Relaxed structures from a DFT study of these cases:
- a single Cu adatom on bare AlN(10-10)
- a 2-atom Cu cluster on bare AlN(10-10)
- a 3-atom Cu cluster on bare AlN(10-10)
- a 4-atom Cu cluster on bare AlN(10-10)
- a 5-atom Cu cluster on bare AlN(10-10)
- a 6-atom Cu cluster on bare AlN(10-10)

They can include metastable forms and reference structures, such as a clean host or a free molecule. Learned potentials proposed many of the starting structures, and made any amorphous part.

A slab (Al48CuN48, net moment 1 μB), relaxed in r2SCAN+rVV10 with the first 48 atoms held:
97
Lattice="10.556 0 0 -4.6852 8.7729 0 0 0 27.4" pbc="T T F"
N 8.3 0.931 2
N 0.482 2.393 2
N 3.22 3.856 2
N 5.958 5.318 2
N -1.861 6.78 2
N 0.877 8.242 2
Al 1.306 0.851 2.201
Al 4.044 2.313 2.201
Al 6.782 3.775 2.201
Al -1.037 5.237 2.201
Al 1.701 6.699 2.201
Al 4.439 8.161 2.201
Al 6.656 0.716 2.763
N 3.024 0.928 2.84
Al -1.162 2.178 2.763
N 5.762 2.39 2.84
Al 1.576 3.64 2.763
N -2.057 3.853 2.84
Al 4.313 5.102 2.763
N 0.681 5.315 2.84
Al -3.505 6.564 2.763
N 3.419 6.777 2.84
Al -0.767 8.026 2.763
N -4.399 8.239 2.84
N 6.92 0.221 4.64
N -0.898 1.683 4.64
N 1.84 3.146 4.64
N 4.577 4.608 4.64
N -3.241 6.07 4.64
N -0.503 7.532 4.64
Al -0.01 0.019 4.68
Al 2.728 1.482 4.68
Al 5.466 2.944 4.68
Al -2.352 4.406 4.68
Al 0.386 5.868 4.68
Al 3.124 7.33 4.68
Al 5.277 0.003 5.512
N 1.644 0.218 5.535
Al 8.015 1.465 5.512
N 4.381 1.681 5.535
Al 0.197 2.927 5.512
N 7.119 3.143 5.535
Al 2.935 4.389 5.512
N -0.699 4.605 5.535
Al 5.672 5.852 5.512
N 2.039 6.067 5.535
Al -2.146 7.314 5.512
N 4.776 7.529 5.535
Al 1.365 0.741 7.339
N 8.298 0.955 7.325
Al 4.102 2.198 7.346
N 0.472 2.412 7.316
Al 6.842 3.656 7.347
N 3.201 3.871 7.325
Al -0.974 5.12 7.345
N 5.943 5.334 7.324
Al 1.766 6.582 7.347
N -1.87 6.798 7.322
Al 4.502 8.049 7.346
N 0.872 8.263 7.324
Al 6.646 0.753 8.18
N 3.006 0.94 8.225
Al -1.17 2.228 8.194
N 5.744 2.412 8.22
Al 1.538 3.674 8.195
N -2.074 3.883 8.213
Al 4.288 5.131 8.18
N 0.665 5.346 8.213
Al 7.035 6.589 8.173
N 3.411 6.803 8.22
Al -0.779 8.053 8.173
N -4.399 8.261 8.225
N 6.94 0.199 10.023
N -0.881 1.671 10.005
N 1.841 3.124 10.005
N 4.585 4.578 10.023
N 7.325 6.044 10.016
N -0.487 7.509 10.016
Al 2.763 1.48 10.064
Al 5.487 2.907 10.099
Al -2.316 4.358 10.092
Al 0.405 5.811 10.092
Al 3.142 7.292 10.099
Al 5.843 8.763 10.064
Al 5.226 0.114 10.656
Al 7.969 1.585 10.662
Al 2.861 4.494 10.662
Al 5.608 5.956 10.656
Al -2.179 7.377 10.667
N 1.665 0.179 10.898
N 4.39 1.653 10.863
Al 0.156 3.003 10.889
N 7.13 3.123 10.855
N -0.69 4.588 10.857
N 2.049 6.047 10.855
N 4.795 7.507 10.863
Cu 1.094 1.248 12.364

A slab (Al48CuN48, net moment 1 μB), relaxed in PBEsol with the first 48 atoms held:
97
Lattice="10.556 0 0 -4.6852 8.7729 0 0 0 27.4" pbc="T T F"
N 8.3 0.931 2
N 0.482 2.393 2
N 3.22 3.856 2
N 5.958 5.318 2
N -1.861 6.78 2
N 0.877 8.242 2
Al 1.306 0.851 2.201
Al 4.044 2.313 2.201
Al 6.782 3.775 2.201
Al -1.037 5.237 2.201
Al 1.701 6.699 2.201
Al 4.439 8.161 2.201
Al 6.656 0.716 2.763
N 3.024 0.928 2.84
Al -1.162 2.178 2.763
N 5.762 2.39 2.84
Al 1.576 3.64 2.763
N -2.057 3.853 2.84
Al 4.313 5.102 2.763
N 0.681 5.315 2.84
Al -3.505 6.564 2.763
N 3.419 6.777 2.84
Al -0.767 8.026 2.763
N -4.399 8.239 2.84
N 6.92 0.221 4.64
N -0.898 1.683 4.64
N 1.84 3.146 4.64
N 4.577 4.608 4.64
N -3.241 6.07 4.64
N -0.503 7.532 4.64
Al -0.01 0.019 4.68
Al 2.728 1.482 4.68
Al 5.466 2.944 4.68
Al -2.352 4.406 4.68
Al 0.386 5.868 4.68
Al 3.124 7.33 4.68
Al 5.277 0.003 5.512
N 1.644 0.218 5.535
Al 8.015 1.465 5.512
N 4.381 1.681 5.535
Al 0.197 2.927 5.512
N 7.119 3.143 5.535
Al 2.935 4.389 5.512
N -0.699 4.605 5.535
Al 5.672 5.852 5.512
N 2.039 6.067 5.535
Al -2.146 7.314 5.512
N 4.776 7.529 5.535
Al 1.365 0.74 7.346
N 8.298 0.957 7.33
N 0.472 2.412 7.32
N 3.2 3.871 7.33
Al -0.974 5.119 7.35
N 5.942 5.335 7.329
N -1.871 6.799 7.326
N 0.872 8.264 7.329
Al 4.102 2.196 7.353
Al 6.842 3.655 7.352
Al 1.767 6.582 7.352
Al 4.503 8.049 7.353
Al 6.647 0.752 8.192
N 3.004 0.942 8.241
Al -1.169 2.227 8.206
N 5.743 2.413 8.234
Al 1.539 3.673 8.206
N -2.075 3.885 8.226
Al 4.288 5.13 8.192
N 0.665 5.348 8.226
Al 7.036 6.588 8.184
N 3.41 6.805 8.234
Al -0.778 8.053 8.184
N -4.4 8.263 8.24
N 6.942 0.198 10.036
N -0.878 1.674 10.019
N 1.836 3.123 10.019
N 4.584 4.576 10.036
N 7.324 6.04 10.027
N -0.483 7.508 10.027
Al 2.763 1.478 10.085
Al 5.488 2.905 10.114
Al -2.316 4.354 10.106
Al 0.408 5.809 10.106
Al 3.143 7.29 10.114
Al 5.846 8.762 10.085
Al 5.225 0.118 10.671
Al 7.97 1.587 10.68
Al 2.859 4.495 10.68
Al 5.606 5.959 10.671
Al -2.175 7.368 10.686
N 1.667 0.175 10.932
N 4.387 1.659 10.899
Al 0.154 3.008 10.915
N 7.127 3.129 10.89
N -0.696 4.599 10.892
N 2.046 6.053 10.89
N 4.791 7.513 10.899
Cu 1.09 1.254 12.37

A slab (Al48CuN48, net moment 1 μB), relaxed in rev-vdW-DF2 with the first 48 atoms held:
97
Lattice="10.556 0 0 -4.6852 8.7729 0 0 0 27.4" pbc="T T F"
N 8.3 0.931 2
N 0.482 2.393 2
N 3.22 3.856 2
N 5.958 5.318 2
N -1.861 6.78 2
N 0.877 8.242 2
Al 1.306 0.851 2.201
Al 4.044 2.313 2.201
Al 6.782 3.775 2.201
Al -1.037 5.237 2.201
Al 1.701 6.699 2.201
Al 4.439 8.161 2.201
Al 6.656 0.716 2.763
N 3.024 0.928 2.84
Al -1.162 2.178 2.763
N 5.762 2.39 2.84
Al 1.576 3.64 2.763
N -2.057 3.853 2.84
Al 4.313 5.102 2.763
N 0.681 5.315 2.84
Al -3.505 6.564 2.763
N 3.419 6.777 2.84
Al -0.767 8.026 2.763
N -4.399 8.239 2.84
N 6.92 0.221 4.64
N -0.898 1.683 4.64
N 1.84 3.146 4.64
N 4.577 4.608 4.64
N -3.241 6.07 4.64
N -0.503 7.532 4.64
Al -0.01 0.019 4.68
Al 2.728 1.482 4.68
Al 5.466 2.944 4.68
Al -2.352 4.406 4.68
Al 0.386 5.868 4.68
Al 3.124 7.33 4.68
Al 5.277 0.003 5.512
N 1.644 0.218 5.535
Al 8.015 1.465 5.512
N 4.381 1.681 5.535
Al 0.197 2.927 5.512
N 7.119 3.143 5.535
Al 2.935 4.389 5.512
N -0.699 4.605 5.535
Al 5.672 5.852 5.512
N 2.039 6.067 5.535
Al -2.146 7.314 5.512
N 4.776 7.529 5.535
N 8.297 0.957 7.335
N 0.472 2.413 7.326
N 3.2 3.872 7.335
N 5.942 5.335 7.334
N -1.871 6.799 7.331
N 0.871 8.264 7.334
Al 1.365 0.739 7.352
Al 4.103 2.196 7.359
Al 6.843 3.654 7.359
Al -0.973 5.118 7.357
Al 1.767 6.581 7.359
Al 4.503 8.048 7.359
Al 6.647 0.751 8.204
Al -1.169 2.225 8.219
N 5.744 2.413 8.246
Al 1.54 3.672 8.219
N -2.074 3.884 8.239
Al 4.289 5.129 8.204
N 0.665 5.347 8.239
Al 7.036 6.587 8.197
N 3.41 6.804 8.246
Al -0.778 8.051 8.197
N 3.004 0.942 8.252
N -4.4 8.263 8.252
N -0.877 1.672 10.037
N 1.837 3.121 10.037
N 7.326 6.041 10.045
N -0.485 7.507 10.045
N 6.942 0.197 10.054
Al 2.762 1.475 10.101
Al 5.489 2.904 10.133
Al -2.315 4.355 10.126
N 4.585 4.575 10.054
Al 0.408 5.809 10.126
Al 3.144 7.289 10.133
Al 5.848 8.761 10.101
Al 5.229 0.109 10.709
Al 7.974 1.579 10.716
Al 2.863 4.487 10.716
Al 5.611 5.951 10.709
Al -2.174 7.366 10.723
N 4.388 1.655 10.915
Al 0.158 3 10.947
N 7.129 3.124 10.908
N -0.693 4.593 10.91
N 2.049 6.048 10.908
N 4.794 7.509 10.915
N 1.666 0.177 10.953
Cu 1.095 1.246 12.447

A slab (Al48Cu2N48), relaxed in r2SCAN+rVV10 with the first 48 atoms held:
98
Lattice="10.556 0 0 -4.6852 8.7729 0 0 0 27.4" pbc="T T F"
N 8.3 0.931 2
N 0.482 2.393 2
N 3.22 3.856 2
N 5.958 5.318 2
N -1.861 6.78 2
N 0.877 8.242 2
Al 1.306 0.851 2.201
Al 4.044 2.313 2.201
Al 6.782 3.775 2.201
Al -1.037 5.237 2.201
Al 1.701 6.699 2.201
Al 4.439 8.161 2.201
Al 6.656 0.716 2.763
N 3.024 0.928 2.84
Al -1.162 2.178 2.763
N 5.762 2.39 2.84
Al 1.576 3.64 2.763
N -2.057 3.853 2.84
Al 4.313 5.102 2.763
N 0.681 5.315 2.84
Al -3.505 6.564 2.763
N 3.419 6.777 2.84
Al -0.767 8.026 2.763
N -4.399 8.239 2.84
N 6.92 0.221 4.64
N -0.898 1.683 4.64
N 1.84 3.146 4.64
N 4.577 4.608 4.64
N -3.241 6.07 4.64
N -0.503 7.532 4.64
Al -0.01 0.019 4.68
Al 2.728 1.482 4.68
Al 5.466 2.944 4.68
Al -2.352 4.406 4.68
Al 0.386 5.868 4.68
Al 3.124 7.33 4.68
Al 5.277 0.003 5.512
N 1.644 0.218 5.535
Al 8.015 1.465 5.512
N 4.381 1.681 5.535
Al 0.197 2.927 5.512
N 7.119 3.143 5.535
Al 2.935 4.389 5.512
N -0.699 4.605 5.535
Al 5.672 5.852 5.512
N 2.039 6.067 5.535
Al -2.146 7.314 5.512
N 4.776 7.529 5.535
Al 1.371 0.733 7.347
N 8.29 0.951 7.322
Al 4.107 2.2 7.347
N 0.478 2.415 7.324
Al 6.84 3.666 7.339
N 3.217 3.878 7.324
Al -0.978 5.122 7.347
N 5.947 5.337 7.315
Al 1.763 6.58 7.347
N -1.878 6.795 7.325
Al 4.501 8.044 7.345
N 0.862 8.257 7.324
Al 6.638 0.741 8.171
N 3.015 0.954 8.221
Al -1.173 2.207 8.171
N 5.761 2.414 8.225
Al 1.567 3.677 8.182
N 8.48 3.866 8.225
Al 4.306 5.148 8.194
N 0.665 5.337 8.221
Al 7.017 6.596 8.193
N 3.404 6.806 8.214
Al -0.793 8.054 8.182
N -4.415 8.268 8.214
N 6.925 0.193 10.011
N -0.878 1.663 10.011
N 1.863 3.124 10.026
N 4.6 4.597 10.001
N 7.311 6.045 10
N -0.498 7.5 10.026
Al 2.747 1.443 10.101
Al 5.455 2.914 10.069
Al -2.321 4.398 10.069
Al 0.408 5.831 10.101
Al 3.151 7.284 10.088
Al 5.885 8.744 10.088
Al 5.21 0.109 10.655
Al 7.986 1.521 10.663
Al 0.146 3.043 10.655
Al 2.898 4.507 10.669
Al -2.223 7.41 10.669
N 1.655 0.195 10.862
N 4.398 1.66 10.865
N 7.148 3.089 10.9
N -0.692 4.58 10.865
Al 5.628 5.935 10.877
N 2.052 6.045 10.862
N 4.774 7.533 10.856
Cu 6.584 4.144 12.376
Cu 5.612 5.965 13.282

A slab (Al48Cu2N48), relaxed in r2SCAN+rVV10 with the first 48 atoms held:
98
Lattice="10.556 0 0 -4.6852 8.7729 0 0 0 27.4" pbc="T T F"
N 8.3 0.931 2
N 0.482 2.393 2
N 3.22 3.856 2
N 5.958 5.318 2
N -1.861 6.78 2
N 0.877 8.242 2
Al 1.306 0.851 2.201
Al 4.044 2.313 2.201
Al 6.782 3.775 2.201
Al -1.037 5.237 2.201
Al 1.701 6.699 2.201
Al 4.439 8.161 2.201
Al 6.656 0.716 2.763
N 3.024 0.928 2.84
Al -1.162 2.178 2.763
N 5.762 2.39 2.84
Al 1.576 3.64 2.763
N -2.057 3.853 2.84
Al 4.313 5.102 2.763
N 0.681 5.315 2.84
Al -3.505 6.564 2.763
N 3.419 6.777 2.84
Al -0.767 8.026 2.763
N -4.399 8.239 2.84
N 6.92 0.221 4.64
N -0.898 1.683 4.64
N 1.84 3.146 4.64
N 4.577 4.608 4.64
N -3.241 6.07 4.64
N -0.503 7.532 4.64
Al -0.01 0.019 4.68
Al 2.728 1.482 4.68
Al 5.466 2.944 4.68
Al -2.352 4.406 4.68
Al 0.386 5.868 4.68
Al 3.124 7.33 4.68
Al 5.277 0.003 5.512
N 1.644 0.218 5.535
Al 8.015 1.465 5.512
N 4.381 1.681 5.535
Al 0.197 2.927 5.512
N 7.119 3.143 5.535
Al 2.935 4.389 5.512
N -0.699 4.605 5.535
Al 5.672 5.852 5.512
N 2.039 6.067 5.535
Al -2.146 7.314 5.512
N 4.776 7.529 5.535
Al 1.373 0.737 7.343
N 8.282 0.944 7.323
N 0.481 2.415 7.322
Al 6.84 3.66 7.338
N 3.216 3.883 7.337
Al -0.974 5.131 7.336
N 5.946 5.334 7.308
N -1.866 6.803 7.306
Al 4.493 8.041 7.344
N 0.858 8.255 7.333
Al 4.107 2.198 7.351
Al 1.762 6.58 7.36
Al 6.631 0.743 8.185
N 3.009 0.957 8.224
Al -1.17 2.194 8.162
N 5.752 2.417 8.225
Al 1.564 3.673 8.185
N -2.049 3.859 8.194
Al 4.316 5.143 8.207
N 0.656 5.331 8.249
Al -3.529 6.616 8.152
N 3.407 6.8 8.238
Al -0.803 8.054 8.204
N 6.132 8.278 8.202
N -3.219 6.045 9.894
N 6.934 0.186 10.033
N -0.886 1.663 10.013
N 1.845 3.132 10.035
Al 8.186 4.373 10
N -0.51 7.507 10.038
Al 2.743 1.433 10.102
Al 5.479 2.917 10.103
N 4.614 4.604 10.055
Al 0.408 5.861 10.112
Al 3.163 7.283 10.123
Al -4.663 8.747 10.076
Al 7.952 1.577 10.648
Al 5.205 0.113 10.666
Al 0.14 3.018 10.674
Al 2.893 4.506 10.673
N 7.144 3.13 10.842
Al 5.71 5.945 10.774
Al -2.227 7.364 10.816
N 1.644 0.2 10.855
N 4.391 1.665 10.862
N -0.718 4.581 10.94
N 2.049 6.042 10.885
N 4.82 7.501 10.879
Cu -1.796 5.43 12.324
Cu -3.543 6.857 12.841

A slab (Al48Cu2N48), relaxed in PBEsol with the first 48 atoms held:
98
Lattice="10.556 0 0 -4.6852 8.7729 0 0 0 27.4" pbc="T T F"
N 8.3 0.931 2
N 0.482 2.393 2
N 3.22 3.856 2
N 5.958 5.318 2
N -1.861 6.78 2
N 0.877 8.242 2
Al 1.306 0.851 2.201
Al 4.044 2.313 2.201
Al 6.782 3.775 2.201
Al -1.037 5.237 2.201
Al 1.701 6.699 2.201
Al 4.439 8.161 2.201
Al 6.656 0.716 2.763
N 3.024 0.928 2.84
Al -1.162 2.178 2.763
N 5.762 2.39 2.84
Al 1.576 3.64 2.763
N -2.057 3.853 2.84
Al 4.313 5.102 2.763
N 0.681 5.315 2.84
Al -3.505 6.564 2.763
N 3.419 6.777 2.84
Al -0.767 8.026 2.763
N -4.399 8.239 2.84
N 6.92 0.221 4.64
N -0.898 1.683 4.64
N 1.84 3.146 4.64
N 4.577 4.608 4.64
N -3.241 6.07 4.64
N -0.503 7.532 4.64
Al -0.01 0.019 4.68
Al 2.728 1.482 4.68
Al 5.466 2.944 4.68
Al -2.352 4.406 4.68
Al 0.386 5.868 4.68
Al 3.124 7.33 4.68
Al 5.277 0.003 5.512
N 1.644 0.218 5.535
Al 8.015 1.465 5.512
N 4.381 1.681 5.535
Al 0.197 2.927 5.512
N 7.119 3.143 5.535
Al 2.935 4.389 5.512
N -0.699 4.605 5.535
Al 5.672 5.852 5.512
N 2.039 6.067 5.535
Al -2.146 7.314 5.512
N 4.776 7.529 5.535
N 8.29 0.95 7.326
N 0.478 2.417 7.329
Al 6.84 3.665 7.345
N 3.218 3.881 7.33
N 5.947 5.337 7.319
N -1.881 6.795 7.329
N 0.859 8.258 7.329
Al 1.372 0.734 7.352
Al 4.108 2.2 7.354
Al -0.978 5.121 7.354
Al 1.761 6.579 7.352
Al 4.502 8.043 7.35
Al 6.638 0.741 8.181
N 3.014 0.957 8.236
Al -1.173 2.207 8.181
N 5.761 2.416 8.241
Al 1.568 3.678 8.194
N 8.479 3.867 8.241
Al 4.307 5.149 8.206
N 0.663 5.338 8.236
Al 7.016 6.595 8.206
N 3.401 6.808 8.225
Al -0.795 8.053 8.194
N -4.415 8.271 8.225
N 6.923 0.192 10.021
N -0.875 1.665 10.021
N 1.864 3.127 10.04
N 4.604 4.603 10.018
N 7.304 6.045 10.018
N -0.501 7.501 10.04
Al 2.747 1.443 10.116
Al 5.457 2.915 10.088
Al -2.323 4.397 10.088
Al 0.407 5.831 10.116
Al 3.151 7.283 10.101
Al 5.885 8.743 10.1
Al 5.206 0.115 10.668
Al 7.988 1.516 10.679
Al 0.144 3.049 10.668
Al 2.897 4.513 10.687
Al -2.228 7.413 10.687
N 1.65 0.204 10.893
N 4.394 1.669 10.899
N 7.149 3.087 10.934
N -0.697 4.588 10.899
Al 5.623 5.943 10.903
N 2.047 6.054 10.893
N 4.767 7.547 10.893
Cu 6.584 4.146 12.383
Cu 5.615 5.961 13.305

A slab (Al48Cu2N48), relaxed in rev-vdW-DF2 with the first 48 atoms held:
98
Lattice="10.556 0 0 -4.6852 8.7729 0 0 0 27.4" pbc="T T F"
N 8.3 0.931 2
N 0.482 2.393 2
N 3.22 3.856 2
N 5.958 5.318 2
N -1.861 6.78 2
N 0.877 8.242 2
Al 1.306 0.851 2.201
Al 4.044 2.313 2.201
Al 6.782 3.775 2.201
Al -1.037 5.237 2.201
Al 1.701 6.699 2.201
Al 4.439 8.161 2.201
Al 6.656 0.716 2.763
N 3.024 0.928 2.84
Al -1.162 2.178 2.763
N 5.762 2.39 2.84
Al 1.576 3.64 2.763
N -2.057 3.853 2.84
Al 4.313 5.102 2.763
N 0.681 5.315 2.84
Al -3.505 6.564 2.763
N 3.419 6.777 2.84
Al -0.767 8.026 2.763
N -4.399 8.239 2.84
N 6.92 0.221 4.64
N -0.898 1.683 4.64
N 1.84 3.146 4.64
N 4.577 4.608 4.64
N -3.241 6.07 4.64
N -0.503 7.532 4.64
Al -0.01 0.019 4.68
Al 2.728 1.482 4.68
Al 5.466 2.944 4.68
Al -2.352 4.406 4.68
Al 0.386 5.868 4.68
Al 3.124 7.33 4.68
Al 5.277 0.003 5.512
N 1.644 0.218 5.535
Al 8.015 1.465 5.512
N 4.381 1.681 5.535
Al 0.197 2.927 5.512
N 7.119 3.143 5.535
Al 2.935 4.389 5.512
N -0.699 4.605 5.535
Al 5.672 5.852 5.512
N 2.039 6.067 5.535
Al -2.146 7.314 5.512
N 4.776 7.529 5.535
N 8.29 0.95 7.331
N 0.477 2.416 7.333
N 3.217 3.881 7.337
N 5.947 5.337 7.326
N -1.88 6.796 7.336
N 0.861 8.259 7.334
Al 1.373 0.732 7.358
Al 4.107 2.199 7.36
Al 6.841 3.664 7.352
Al -0.977 5.121 7.359
Al 1.762 6.578 7.358
Al 4.503 8.042 7.357
Al 6.639 0.74 8.194
N 3.014 0.956 8.248
Al -1.173 2.206 8.194
Al 1.568 3.676 8.206
Al 4.309 5.146 8.221
N 0.663 5.338 8.248
Al 7.017 6.593 8.221
N 3.402 6.806 8.238
Al -0.792 8.053 8.206
N -4.413 8.269 8.237
N 5.759 2.415 8.251
N 8.48 3.868 8.251
N 6.923 0.19 10.038
N -0.874 1.663 10.038
N 4.605 4.6 10.043
N 7.306 6.042 10.043
Al 2.748 1.442 10.136
Al 5.46 2.912 10.104
N 1.864 3.124 10.056
Al -2.322 4.393 10.104
Al 0.408 5.83 10.136
Al 3.151 7.282 10.117
N -0.499 7.5 10.056
Al 5.886 8.742 10.117
Al 5.211 0.106 10.707
Al 7.994 1.504 10.717
Al 0.148 3.039 10.707
Al 2.899 4.504 10.722
Al -2.221 7.407 10.722
N 1.652 0.199 10.911
N 4.397 1.664 10.916
N 7.152 3.082 10.948
N -0.695 4.582 10.916
Al 5.625 5.94 10.94
N 2.05 6.049 10.911
N 4.768 7.545 10.906
Cu 6.598 4.118 12.451
Cu 5.614 5.96 13.369

A slab (Al48Cu3N48, net moment 1 μB), relaxed in r2SCAN+rVV10 with the first 48 atoms held:
99
Lattice="10.556 0 0 -4.6852 8.7729 0 0 0 27.4" pbc="T T F"
N 8.3 0.931 2
N 0.482 2.393 2
N 3.22 3.856 2
N 5.958 5.318 2
N -1.861 6.78 2
N 0.877 8.242 2
Al 1.306 0.851 2.201
Al 4.044 2.313 2.201
Al 6.782 3.775 2.201
Al -1.037 5.237 2.201
Al 1.701 6.699 2.201
Al 4.439 8.161 2.201
Al 6.656 0.716 2.763
N 3.024 0.928 2.84
Al -1.162 2.178 2.763
N 5.762 2.39 2.84
Al 1.576 3.64 2.763
N -2.057 3.853 2.84
Al 4.313 5.102 2.763
N 0.681 5.315 2.84
Al -3.505 6.564 2.763
N 3.419 6.777 2.84
Al -0.767 8.026 2.763
N -4.399 8.239 2.84
N 6.92 0.221 4.64
N -0.898 1.683 4.64
N 1.84 3.146 4.64
N 4.577 4.608 4.64
N -3.241 6.07 4.64
N -0.503 7.532 4.64
Al -0.01 0.019 4.68
Al 2.728 1.482 4.68
Al 5.466 2.944 4.68
Al -2.352 4.406 4.68
Al 0.386 5.868 4.68
Al 3.124 7.33 4.68
Al 5.277 0.003 5.512
N 1.644 0.218 5.535
Al 8.015 1.465 5.512
N 4.381 1.681 5.535
Al 0.197 2.927 5.512
N 7.119 3.143 5.535
Al 2.935 4.389 5.512
N -0.699 4.605 5.535
Al 5.672 5.852 5.512
N 2.039 6.067 5.535
Al -2.146 7.314 5.512
N 4.776 7.529 5.535
N 8.298 0.954 7.322
Al 4.101 2.205 7.338
N 0.484 2.42 7.33
Al 6.839 3.668 7.338
N 3.213 3.877 7.313
N 5.943 5.335 7.313
Al 1.76 6.579 7.344
N -1.885 6.793 7.33
Al 4.506 8.046 7.344
N 0.859 8.257 7.322
Al 1.371 0.736 7.35
Al -0.978 5.119 7.35
Al 6.648 0.73 8.162
N 3.026 0.954 8.233
Al -1.165 2.21 8.178
N 5.759 2.395 8.217
Al 1.58 3.688 8.206
N 8.476 3.866 8.233
Al 4.287 5.151 8.189
N 0.663 5.34 8.221
Al 7.009 6.588 8.205
N 3.398 6.815 8.201
Al -0.792 8.047 8.178
N -4.411 8.268 8.221
N 6.932 0.199 10.006
N -0.872 1.662 10.022
Al 5.469 2.939 10.017
N 1.87 3.138 10.03
N 4.584 4.596 9.951
N 7.304 6.04 10.03
N -0.501 7.497 10.022
Al 2.715 1.451 10.085
Al -2.319 4.4 10.085
Al 0.421 5.819 10.1
Al 3.157 7.269 10.075
Al 5.881 8.735 10.101
Al 5.24 0.057 10.66
Al 7.99 1.528 10.66
Al 0.161 3.044 10.668
Al -2.223 7.409 10.667
N 1.659 0.195 10.867
N 4.412 1.632 10.899
N 7.142 3.091 10.897
Al 2.928 4.485 10.884
N -0.688 4.578 10.869
Al 5.597 5.91 10.881
N 2.05 6.063 10.857
N 4.773 7.517 10.859
Cu 4.081 2.841 12.362
Cu 6.318 4.038 12.367
Cu 4.339 5.043 13.03

A slab (Al48Cu3N48, net moment 1 μB), relaxed in r2SCAN+rVV10 with the first 48 atoms held:
99
Lattice="10.556 0 0 -4.6852 8.7729 0 0 0 27.4" pbc="T T F"
N 8.3 0.931 2
N 0.482 2.393 2
N 3.22 3.856 2
N 5.958 5.318 2
N -1.861 6.78 2
N 0.877 8.242 2
Al 1.306 0.851 2.201
Al 4.044 2.313 2.201
Al 6.782 3.775 2.201
Al -1.037 5.237 2.201
Al 1.701 6.699 2.201
Al 4.439 8.161 2.201
Al 6.656 0.716 2.763
N 3.024 0.928 2.84
Al -1.162 2.178 2.763
N 5.762 2.39 2.84
Al 1.576 3.64 2.763
N -2.057 3.853 2.84
Al 4.313 5.102 2.763
N 0.681 5.315 2.84
Al -3.505 6.564 2.763
N 3.419 6.777 2.84
Al -0.767 8.026 2.763
N -4.399 8.239 2.84
N 6.92 0.221 4.64
N -0.898 1.683 4.64
N 1.84 3.146 4.64
N 4.577 4.608 4.64
N -3.241 6.07 4.64
N -0.503 7.532 4.64
Al -0.01 0.019 4.68
Al 2.728 1.482 4.68
Al 5.466 2.944 4.68
Al -2.352 4.406 4.68
Al 0.386 5.868 4.68
Al 3.124 7.33 4.68
Al 5.277 0.003 5.512
N 1.644 0.218 5.535
Al 8.015 1.465 5.512
N 4.381 1.681 5.535
Al 0.197 2.927 5.512
N 7.119 3.143 5.535
Al 2.935 4.389 5.512
N -0.699 4.605 5.535
Al 5.672 5.852 5.512
N 2.039 6.067 5.535
Al -2.146 7.314 5.512
N 4.776 7.529 5.535
N 8.297 0.954 7.322
Al 4.101 2.206 7.338
N 0.484 2.421 7.33
Al 6.839 3.669 7.338
N 3.213 3.877 7.313
Al -0.979 5.12 7.35
N 5.943 5.336 7.313
Al 1.76 6.578 7.344
N -1.885 6.794 7.33
Al 4.506 8.047 7.344
N 0.86 8.256 7.322
Al 1.37 0.736 7.35
Al 6.648 0.731 8.162
N 3.025 0.955 8.231
Al -1.166 2.211 8.178
N 5.759 2.397 8.217
Al 1.58 3.688 8.205
N 8.476 3.867 8.234
Al 4.287 5.152 8.19
N 0.662 5.339 8.22
Al 7.008 6.589 8.206
N 3.399 6.816 8.201
Al -0.792 8.047 8.177
N -4.412 8.268 8.222
N 6.933 0.2 10.006
N -0.873 1.662 10.022
Al 5.468 2.94 10.016
N 1.869 3.138 10.03
N 4.584 4.595 9.95
N 7.304 6.04 10.029
N -0.5 7.498 10.022
Al 2.716 1.451 10.082
Al -2.32 4.4 10.085
Al 0.421 5.819 10.099
Al 3.158 7.269 10.076
Al 5.882 8.736 10.102
Al 5.24 0.059 10.658
Al 7.988 1.53 10.661
Al 0.16 3.043 10.667
Al -2.223 7.409 10.666
N 1.661 0.196 10.867
N 4.411 1.632 10.899
N 7.14 3.093 10.899
Al 2.929 4.486 10.881
N -0.688 4.578 10.868
Al 5.599 5.908 10.883
N 2.05 6.063 10.858
N 4.776 7.515 10.856
Cu 4.072 2.825 12.365
Cu 6.316 4.037 12.36
Cu 4.327 5.028 13.03
